Relaxed structures: AlAs0.1875P0.8125/AlAs0.5P0.5 on AlAs0.1875P0.8125(001)

Each layer is strained to the substrate's lattice, and an alloy is one quasirandom cell.

A superlattice of the two layers (Al48As19P29), relaxed in r2SCAN:
96
Lattice="7.7796 0 0 0 7.7796 0 0 0 33.358" pbc="T T T"
Al 3.888 3.935 0.707
Al 3.922 7.733 0.662
Al 7.745 7.776 0.708
Al 0.002 3.894 0.753
P 1.961 3.907 2.093
P 5.818 3.906 2.074
As 1.96 7.764 2.092
P 5.817 7.763 2.076
Al 5.785 1.953 3.407
Al 1.996 1.986 3.462
Al 1.948 5.795 3.513
Al 5.83 5.826 3.457
P 3.908 1.96 4.84
As 7.763 1.959 4.82
P 3.907 5.821 4.843
P 7.762 5.819 4.837
Al 3.899 3.892 6.218
Al 7.771 3.926 6.247
Al 7.737 7.742 6.203
Al 3.931 7.779 6.174
P 1.951 3.895 7.585
P 5.828 3.895 7.586
As 1.951 7.775 7.585
P 5.827 7.775 7.587
Al 5.835 1.953 8.934
Al 5.829 5.826 8.941
Al 1.944 1.986 8.98
Al 1.95 5.795 8.987
P 3.906 1.959 10.312
P 7.763 1.959 10.312
P 3.906 5.821 10.313
P 7.763 5.821 10.313
Al 7.735 0.001 11.646
Al 3.933 7.775 11.639
Al 3.902 3.895 11.682
Al 7.767 3.89 11.689
P 1.95 3.897 13.028
P 5.83 3.896 13.05
As 1.949 7.774 13.032
P 5.829 7.773 13.049
Al 1.981 1.988 14.411
Al 5.799 1.952 14.391
Al 1.947 5.793 14.438
Al 5.833 5.827 14.419
P 3.892 1.96 15.789
As 7.777 1.959 15.809
P 3.891 5.82 15.784
P 7.778 5.819 15.785
Al 3.886 7.777 17.119
Al 0.029 3.942 17.217
Al 3.864 3.893 17.164
Al 0.003 7.726 17.171
P 1.963 3.907 18.575
As 5.819 3.906 18.609
As 1.962 7.764 18.594
As 5.818 7.762 18.593
Al 5.833 1.942 20.021
Al 1.948 1.996 19.964
Al 1.993 5.784 20.012
Al 5.785 5.837 20.069
As 0.019 1.96 21.439
As 3.872 1.958 21.442
As 0.017 5.82 21.438
P 3.871 5.819 21.444
Al 3.841 7.733 22.821
Al 0.002 3.893 22.909
Al 3.887 3.934 22.865
Al 0.05 7.778 22.864
P 1.959 3.903 24.241
P 5.82 3.905 24.24
P 1.961 7.765 24.244
As 5.821 7.766 24.24
Al 1.99 1.947 25.572
Al 5.788 1.993 25.618
Al 1.948 5.832 25.615
Al 5.832 5.788 25.662
As 0.016 1.959 26.995
P 3.872 1.96 26.994
P 0.017 5.819 26.991
P 3.874 5.82 26.993
Al 3.887 7.778 28.324
Al 0.055 3.937 28.413
Al 3.837 3.892 28.369
Al 0.002 7.731 28.369
P 1.961 3.906 29.809
As 5.821 3.905 29.774
As 1.959 7.765 29.797
As 5.82 7.763 29.793
Al 1.946 1.984 31.182
Al 5.834 1.956 31.204
Al 1.994 5.797 31.23
Al 5.786 5.822 31.251
As 0.003 1.96 32.642
As 3.887 1.959 32.642
As 0.002 5.82 32.638
P 3.887 5.819 32.641
